Relaxed structures: amorphous Si89Ca11 oxynitride with 33% N

A learned potential made each cell by melting and quenching, and DFT then relaxed it at 0 K.

A cell of the glass, with its volume free (Ca4N20O40Si33), relaxed in r2SCAN+rVV10:
97
Lattice="10.587 0 0 0 10.587 0 0 0 10.587" pbc="T T T"
Ca 3.757 6.828 0.085
O 5.633 8.447 0.055
O 2.3 2.697 0.231
O 7.025 4.601 0.185
O 1.211 6.764 0.163
Si 8.663 1.646 0.285
Si 4.617 9.819 0.412
O 9.459 5.425 0.527
O 0.736 10.151 0.489
O 9.602 8.111 0.769
N 8.543 0.079 0.866
Si 10.351 6.688 1.015
Si 9.88 9.713 1.122
O 3.877 4.746 1.166
Si 8.266 4.55 1.285
N 8.771 2.904 1.5
N 4.882 9.987 2.005
Ca 7.086 9.071 2.081
O 5.808 3.367 2.508
Si 4.868 4.702 2.502
O 5.731 6.068 2.629
O 0.084 6.445 2.571
O 9.99 9.568 2.775
Si 9.606 2.496 2.909
N 8.241 5.31 2.9
O 0.303 1.461 2.974
O 3.741 1.741 3.293
Si 4.618 0.258 3.416
O 10.388 3.834 3.432
Si 9.869 5.405 3.548
Si 0.19 10.577 3.749
Si 6.968 6.11 3.81
N 6.042 1.172 3.878
O 8.669 1.745 3.947
Si 5.037 2.653 3.883
N 4.106 4.376 3.942
O 1.714 10.136 3.888
O 7.169 7.699 3.966
Ca 2.028 3.171 4.187
O 1.74 5.396 4.324
Si 7.396 1.29 4.796
N 4.163 9.993 4.767
O 9.926 5.794 5.126
Si 2.631 10.311 5.228
O 10.176 -0.001 5.253
N 6.532 5.253 5.348
Si 4.831 4.662 5.479
Si 0.975 5.856 5.6
O 7.684 10.434 5.576
N 4.926 2.949 5.655
Ca 5.912 8.768 5.658
O 2.323 1.298 5.88
O 7.42 2.451 5.95
O 1.111 7.331 6.242
Si 9.084 10.318 6.442
O 4.17 7.866 6.465
O 1.773 9.676 6.471
Si 6.056 2.654 6.848
N 3.929 5.243 6.83
N 1.248 4.732 6.905
Si 7.574 4.848 6.906
Si 0.703 8.664 7.05
O 8.024 6.388 7.122
N 9.517 8.774 7.096
O 9.151 0.988 7.468
Si 2.696 1.223 7.503
N 9.055 3.894 7.628
Si 4.034 6.789 7.553
O 3.847 0.109 7.652
O 5.983 1.366 7.733
Si 2.765 4.351 7.704
O 3.098 2.771 7.778
N 6.41 4.005 7.903
Si 10.523 4.681 8.021
Si 8.924 7.38 8.04
N 6.211 9.305 8.008
Si 5.319 0.057 8.346
Si 8.956 2.281 8.468
N 10.317 6.379 8.495
O 2.676 6.882 8.578
O 5.215 6.836 8.771
N 0.99 8.762 8.773
N 1.726 0.908 8.898
O 0.832 3.796 9.086
Si 1.146 7.133 9.134
Si 6.283 8.097 9.104
O 3.179 4.707 9.323
O 7.854 7.635 9.269
N 7.63 2.235 9.598
Si 6.513 3.502 9.607
Si 1.065 2.293 9.738
Si 1.679 9.979 9.747
N 10.02 1.92 9.833
O 5.102 0.342 9.945
O 5.017 3.054 10.116
O 3.109 9.339 10.405
Si 3.583 3.667 10.5

A cell of the glass, with its volume free (Ca4N20O42Si34), relaxed in r2SCAN+rVV10:
100
Lattice="10.8233 0 0 0 10.8233 0 0 0 10.8233" pbc="T T T"
Si 3.75 1.13 0.207
Si 7.903 1.42 0.182
O 9.109 2.468 0.399
O 7.929 6.547 0.429
N 2.286 0.673 0.707
Si 0.716 5.023 0.772
N 0.667 6.716 0.784
Si 3.611 5.553 0.863
O 3.419 7.199 0.983
Si 10.542 8.145 0.962
O 7.396 9.014 1.02
N 1.141 9.037 1.303
Si 5.662 0.442 1.474
O 4.652 1.763 1.501
O 7.578 4.135 1.513
O 7.204 0.952 1.578
O 2.257 4.843 1.56
N 4.976 4.885 1.568
Si 1.938 7.585 1.588
Si 9.056 3.489 1.722
O 10.323 4.463 1.693
Si 7.866 7.565 1.688
N 10.744 0.701 1.888
Si 1.36 10.639 1.863
O 9.408 7.888 2.141
Si 6.485 5.035 2.342
O 5.096 10.309 2.634
N 6.905 6.69 2.766
O 9.165 2.626 3.068
O 1.99 7.309 3.184
Si 10.058 1.26 3.28
Ca 3.357 3.839 3.361
N 1.963 10.297 3.511
N 6.911 4.614 4.047
O 9.011 0.299 4.098
Si 5.146 9.812 4.158
O 6.574 9.044 4.253
Si 6.938 6.289 4.442
O 10.576 6.466 4.445
O 0.386 1.565 4.47
O 2.982 1.849 4.528
Si 1.415 6.462 4.481
O 2.134 5.075 4.618
Si 1.75 0.728 4.661
N 3.976 8.688 4.73
Si 2.313 9.147 4.812
O 5.149 3.05 4.955
O 10.14 9.104 5.154
Si 6.706 3.507 5.317
O 5.524 6.54 5.291
N 5.119 0.244 5.367
N 8.074 7.205 5.359
Si 9.791 7.509 5.405
Si 4.325 1.737 5.46
Si 9.289 10.441 5.515
N 1.711 7.718 5.638
O 7.405 2.073 5.688
Si 7.138 8.586 5.721
Si 4.612 7.693 5.999
N 2.045 10.486 5.961
O 7.975 9.823 6.244
O 9.401 0.728 6.732
O 7.093 4.366 6.675
N 5.803 8.706 6.791
O 3.992 2.01 6.986
O 10.198 7.365 6.953
Si 5.377 10.406 6.958
Si 7.917 1.388 7.104
O 3.666 7.215 7.257
Si 1.996 7.486 7.322
O 9.704 4.804 7.412
Si 2.305 10.44 7.653
Si 8.27 4.173 7.835
N 6.433 0.628 7.883
O 4.022 10.231 7.883
Si 10.341 6.188 8.049
O 8.395 2.577 8.094
O 2.555 3.741 8.122
O 1.837 8.92 8.124
N 1.267 6.184 8.228
Si 3.001 2.187 8.277
N 1.823 1.011 8.432
Si 1.971 4.85 9.152
O 7.738 4.828 9.201
O 9.325 6.651 9.193
Ca 5.055 8.353 9.331
O 7.504 8.405 9.329
Si 5.66 1.1 9.393
O 6.038 6.453 9.452
N 4.18 2.04 9.564
Si 7.69 6.574 9.625
Ca 5.649 4.281 10.004
O 6.743 2.146 10.107
O 3.393 5.266 10.055
O 8.323 0.108 10.155
N 0.837 4.164 10.174
Ca 0.457 1.663 10.399
Si 8.235 9.32 10.438
O 9.785 8.903 10.579
N 5.192 10.785 10.669

A cell of the glass, with its volume free (Ca4N20O40Si33), relaxed in r2SCAN+rVV10:
97
Lattice="10.5554 0 0 0 10.5554 0 0 0 10.5554" pbc="T T T"
N 8.293 1.119 0.222
N 7.325 3.894 0.265
Si 5.972 4.913 0.282
Si 2.163 6.988 0.257
Si 9.864 0.93 0.638
O 3.752 6.95 0.624
Si 4.431 0.402 0.728
O 4.681 2.021 0.688
Si 8.685 4.918 0.721
N 2.67 0.323 0.844
O 1.984 3.064 0.926
O 10.025 4.036 0.861
N 10.457 9.886 1.209
Si 1.603 9.579 1.264
O 1.292 6.472 1.512
N 7.853 8.95 1.501
Si 0.584 3.308 1.745
O 5.275 5.077 1.76
Si 4.541 6.49 2.017
N 5.376 10.444 2.044
N 10.444 1.792 2.085
O 8.273 5.586 2.194
Si 6.407 9.07 2.221
Si 9.286 9.194 2.25
N 5.507 7.709 2.665
N 1.986 8.727 2.791
Si 1.901 6.993 2.944
O 0.88 4.162 3.06
O 3.354 6.303 3.103
O 9.674 7.911 3.268
Si 5.775 0.448 3.609
Si 10.544 1.082 3.585
N 9.417 10.268 3.746
O 7.214 3.849 3.849
Si 7.955 5.294 3.765
O 1.476 0.502 3.947
N 6.604 9.461 4.053
N 7.147 1.247 4.249
O 1.072 6.491 4.216
Si 6.039 7.801 4.332
Si 1.927 9.555 4.311
O 4.489 1.043 4.382
Si 0.486 4.982 4.386
O 9.423 5.175 4.561
N 6.79 6.268 4.62
O 10.222 2.178 4.717
Si 9.804 8.724 4.695
Si 8.013 10.405 4.881
Si 7.134 2.77 5.021
O 3.236 9.433 5.207
O 0.747 8.89 5.29
O 4.161 4.969 5.426
O 1.422 4.293 5.515
N 5.088 7.69 5.75
N 8.497 8.847 5.724
Si 5.503 5.913 5.846
Si 4.6 1.656 5.891
O 5.806 2.718 5.94
O 8.31 3.173 6.11
O 8.7 0.664 6.191
Si 9.501 2.053 6.156
Si 2.924 4.161 6.158
N 3.222 2.462 6.433
Si 4.082 8.908 6.493
N 4.571 0.305 7.125
O 5.997 5.358 7.241
O 0.041 2.217 7.288
Si 8.192 8.85 7.442
O 0.202 6.246 7.491
O 1.81 0.135 7.569
O 2.718 4.964 7.566
Si 2.908 1.228 7.651
O 3.413 8.238 7.758
Ca 8.354 5.407 7.876
O 7.538 7.45 7.853
O 6.955 9.947 7.907
Ca 1.017 8.667 8.005
Si 1.259 5.358 8.26
O 9.442 9.111 8.406
Si 5.788 0.312 8.518
Ca 4.555 6.405 8.687
Si 10.388 2.644 8.843
O 8.789 2.984 8.882
O 0.678 4.015 8.932
N 6.14 1.951 9.011
N 3.172 2.01 9.17
O 1.976 6.233 9.45
Si 4.699 2.63 9.717
O 4.796 4.244 9.846
O 5.033 10.24 9.886
N 0.44 1.51 9.971
Si 7.63 2.382 9.961
Ca 8.002 7.894 10.023
O 8.994 5.971 10.121
O 6.209 6.387 10.257
Si 2.071 1.733 10.509
O 1.785 8.535 10.541

A cell of the glass, with its volume free (Ca4N20O40Si33), relaxed in r2SCAN+rVV10:
97
Lattice="11.0254 0 0 0 11.0254 0 0 0 11.0254" pbc="T T T"
Si 0.281 3.528 0.069
N 1.857 4.259 0.191
O 2.98 6.749 0.24
O 7.437 10.417 0.355
Ca 5.954 5.031 0.634
Si 2.859 2.976 0.73
N 7.825 3.908 0.862
Si 9.212 4.857 0.852
Si 8.812 2.453 1.021
O 9.169 6.451 1.104
N 10.239 3.545 1.39
O 4.123 3.744 1.499
N 6.654 7.168 1.616
Si 2.55 7.163 1.852
Si 7.844 10.821 1.875
O 2.125 2.194 1.962
Si 8.243 7.511 2.042
N 1.12 7.93 1.977
O 1.189 10.701 1.977
N 8.838 1.149 2.081
N 8.474 9.266 2.268
N 4.022 8.017 2.528
O 2.576 5.681 2.635
O 6.482 0.329 2.694
Si 2.182 0.745 2.665
N 3.746 0.129 2.806
Si 0.876 9.3 2.838
Si 3.807 4.686 2.858
O 5.151 5.571 2.905
Si 5.54 7.191 2.857
Si 3.782 9.48 3.413
Si 5.212 0.461 3.675
N 8.916 7.287 3.656
Si 9.135 8.989 3.823
Ca 10.123 1.1 3.952
O 2.244 9.317 3.971
N 10.674 9.638 3.992
O 1.409 0.912 4.158
O 3.708 3.757 4.158
O 6.081 7.596 4.387
N 5.103 9.945 4.448
O 5.184 1.735 4.721
O 10.443 5.289 4.739
O 7.945 9.591 4.864
Si 9.353 6.497 5.067
Si 6.395 9.049 5.093
O 6.157 4.151 5.169
Si 4.816 3.254 5.252
Ca 1.091 8.573 5.725
Si 1.651 0.67 5.755
O 10.384 2.949 5.772
O 8.026 5.882 5.825
Si 0.057 4.479 5.962
O 2.298 2.066 6.082
O 1.656 4.564 6.118
N 10.182 7.464 6.145
O 2.686 10.553 6.303
Si 7.075 4.735 6.368
O 0.227 0.257 6.497
O 6.279 9.18 6.732
N 4.165 3.681 6.824
Si 2.505 3.404 6.915
O 7.943 3.452 6.851
Si 9.486 3.201 7.177
N 10.403 4.599 7.571
O 6.187 5.174 7.675
Si 9.933 8.028 7.665
O 0.231 9.061 7.839
O 8.541 8.778 7.94
Si 3.131 10.618 7.935
Si 7.185 9.596 8.009
O 9.552 1.91 8.051
Si 0.267 10.677 8.111
O 4.262 0.758 8.196
Si 4.89 4.344 8.286
O 1.954 3.092 8.381
O 3.436 9.137 8.359
N 7.505 0.146 8.681
N 1.729 0.287 8.676
Si 10.796 5.567 8.935
O 10.008 6.96 8.887
O 5.42 3.006 9.129
Si 8.948 0.958 9.2
O 1.357 5.88 9.156
O 10.092 10.834 9.158
N 4.058 5.329 9.39
O 6.21 9.243 9.353
Si 4.604 1.652 9.533
Si 1.721 1.828 9.472
Ca 4.431 7.803 9.649
Si 6.619 10.709 10.081
Si 2.566 5.473 10.215
N 0.362 2.098 10.327
O 10.289 4.799 10.327
N 3.201 1.979 10.421
O 5.456 0.69 10.507
O 8.599 1.777 10.521

A cell of the glass, with its volume free (Ca5N20O41Si33), relaxed in r2SCAN+rVV10:
99
Lattice="10.9011 0 0 0 10.9011 0 0 0 10.9011" pbc="T T T"
O 0.309 5.763 0.095
N 5.86 5.462 0.162
Si 2.981 8.797 0.211
N 3.498 10.517 0.152
Ca 4.505 3.263 0.42
Si 7.62 10.259 0.472
O 1.927 3.593 0.589
N 5.975 10.04 0.659
Si 9.92 1.09 0.811
Si 4.374 6.145 0.847
N 8.235 0.885 0.886
N 4.277 7.86 1.02
Si 7.253 4.945 1.112
O 7.18 3.302 1.308
O 1.749 8.878 1.281
N 10.619 10.577 1.483
O 8.232 9.223 1.593
Si 3.576 0.341 1.685
Si 5.254 8.99 1.849
O 9.8 2.409 1.857
O 4.441 1.646 1.951
Si 8.079 2.161 2.068
O 2.018 0.621 2.183
O 4.247 5.233 2.167
Si 1.183 10.081 2.182
Ca 1.086 2.86 2.506
Si 9.468 9.734 2.451
O 7.388 5.38 2.684
N 4.102 9.978 2.78
O 10.159 8.396 3.023
O 6.206 8.414 3.057
N 7.671 1.877 3.68
O 9.33 10.774 3.663
N 1.46 9.453 3.821
O 1.29 4.524 3.87
Ca 5.436 1.204 3.957
Si 3.146 9.244 4.018
Ca 3.43 5.169 4.133
O 9.525 4.943 4.196
Si 7.983 5.469 4.193
O 8.089 7.066 4.444
Si 0.188 8.37 4.361
O 3.39 7.628 4.497
Si 6.882 8.11 4.499
Si 8.918 1.165 4.607
O 4.284 3.015 4.594
O 0.579 6.843 4.617
Si 0.169 5.275 4.737
N 10.201 2.202 5.177
O 7.526 9.384 5.253
O 6.994 4.924 5.398
O 4.023 9.727 5.368
O 5.754 7.534 5.51
O 10.261 8.913 5.639
Si 4.309 8.152 5.811
O 1.331 0.767 6.118
N 9.044 0.315 6.17
Si 4.261 2.862 6.174
Si 8.851 9.541 6.221
Si 9.938 3.376 6.398
N 0.073 4.702 6.353
Si 10.614 0.958 6.511
O 3.009 3.805 6.738
O 8.445 3.572 6.913
Si 6.983 4.237 6.939
N 4.035 1.35 6.995
N 5.764 3.051 7.022
Si 2.492 0.686 7.303
O 3.879 7.81 7.289
O 0.956 6.979 7.474
O 10.458 2.361 7.666
O 8.785 8.833 7.668
O 2.529 10.019 7.708
Si 0.482 5.529 7.826
O 10.836 0.11 8.116
Si 5.043 2.076 8.338
Si 2.586 3.43 8.312
O 6.833 5.083 8.319
N 1.946 1.808 8.54
Ca 0.472 8.748 8.531
Si 3.484 8.88 8.472
O 9.98 5.441 8.695
Si 0.33 1.498 8.887
N 1.54 4.595 8.897
O 4.846 9.642 8.939
O 4.051 3.301 9.049
Si 8.271 8.438 9.199
N 6.922 7.569 9.356
N 2.506 8.269 9.642
N 5.546 1.271 9.684
Si 6.929 5.984 9.713
O 9.667 7.713 9.877
O 8.25 9.92 9.924
Si 9.807 6.069 10.187
Si 5.016 10.679 10.202
O 10.67 1.602 10.376
Si 1.697 4.927 10.606
N 8.332 5.474 10.796
O 3.112 5.743 10.78

A cell of the glass, with its volume free (Ca4N20O40Si33), relaxed in r2SCAN+rVV10:
97
Lattice="10.8696 0 0 0 10.8696 0 0 0 10.8696" pbc="T T T"
N 8.809 4.066 0.221
O 10.076 9.448 0.222
O 2.698 5.847 0.446
O 5.633 1.461 0.488
Si 9.351 5.706 0.58
N 1.364 0.226 0.657
Si 2.918 10.292 0.705
O 5.538 4.96 0.85
O 2.828 8.725 1.01
Si 0.683 3.861 1.115
N 10.845 5.444 1.361
N 10.618 2.548 1.627
Si 7.411 7.99 1.582
Si 8.979 3.016 1.706
N 8.317 6.46 1.693
O 3.962 0.015 1.836
O 8.134 1.657 1.919
Si 5.389 0.848 1.972
Si 0.529 1.053 2.004
N 5.865 7.588 2.034
Si 9.976 9.345 1.98
Si 2.754 5.494 2.06
Si 5.6 5.926 2.136
N 2.048 3.972 2.16
N 8.362 9.212 2.328
O 10.837 8.062 2.364
N 10.18 0.022 2.5
O 6.542 10.724 2.46
Si 8.224 0.121 2.716
Si 0.316 6.525 2.653
O 4.118 5.846 2.799
O 8.785 4.096 2.946
O 1.916 6.643 2.861
Ca 3.917 8.374 2.944
O 1.681 1.5 3.116
Si 8.019 5.534 3.12
O 6.474 5.125 3.241
O 5.264 1.831 3.275
Si 1.818 3.061 3.58
O 10.618 5.95 4.048
O 8.258 6.663 4.248
O 8.424 0.411 4.337
O 0.456 3.425 4.406
O 2.969 3.712 4.504
Si 5.339 1.708 4.904
Si 10.844 4.78 5.135
O 4.445 8.772 5.366
O 3.798 1.505 5.485
O 5.415 3.247 5.527
Si 8.096 7.466 5.611
N 7.38 9.103 5.639
O 6.284 0.658 5.674
Si 7.746 10.792 5.705
Si 3.78 3.15 5.771
O 9.523 4.399 6.019
O 1.106 5.399 6.149
Si 5.903 8.422 6.13
O 6.573 6.916 6.196
O 9.263 7.221 6.629
Si 3.69 8.974 6.905
O 8.602 0.312 7.055
N 3.17 3.727 7.217
O 2.525 7.998 7.247
O 3.346 10.464 7.388
Si 1.695 4.662 7.488
Si 9.641 3.904 7.563
O 5.207 8.658 7.611
Ca 0.267 7.763 7.767
N 0.407 3.48 7.852
N 8.761 2.679 8.325
Ca 7.375 6.97 8.429
Si 8.837 1.008 8.535
O 8.731 5.014 8.529
Si 3.648 2.83 8.64
N 4.819 1.545 8.711
O 9.117 8.891 8.694
Si 3.482 0.44 8.753
N 1.866 5.756 8.762
N 2.325 1.688 8.866
Si 0.767 2.348 9.158
N 10.471 0.923 9.357
O 5.653 6.057 9.351
O 1.108 9.304 9.366
O 7.483 0.814 9.502
Si 8.14 3.764 9.519
N 6.499 3.429 9.691
Ca 2.973 7.787 9.73
Si 6.13 1.743 9.819
N 3.839 3.975 9.865
Si 5.384 4.694 10.127
Si 2.346 4.809 10.057
O 3.607 10.329 10.056
Si 9.076 8.43 10.177
Si 0.392 10.458 10.2
O 9.594 6.854 10.272
N 1.146 3.572 10.402
O 7.585 8.363 10.813
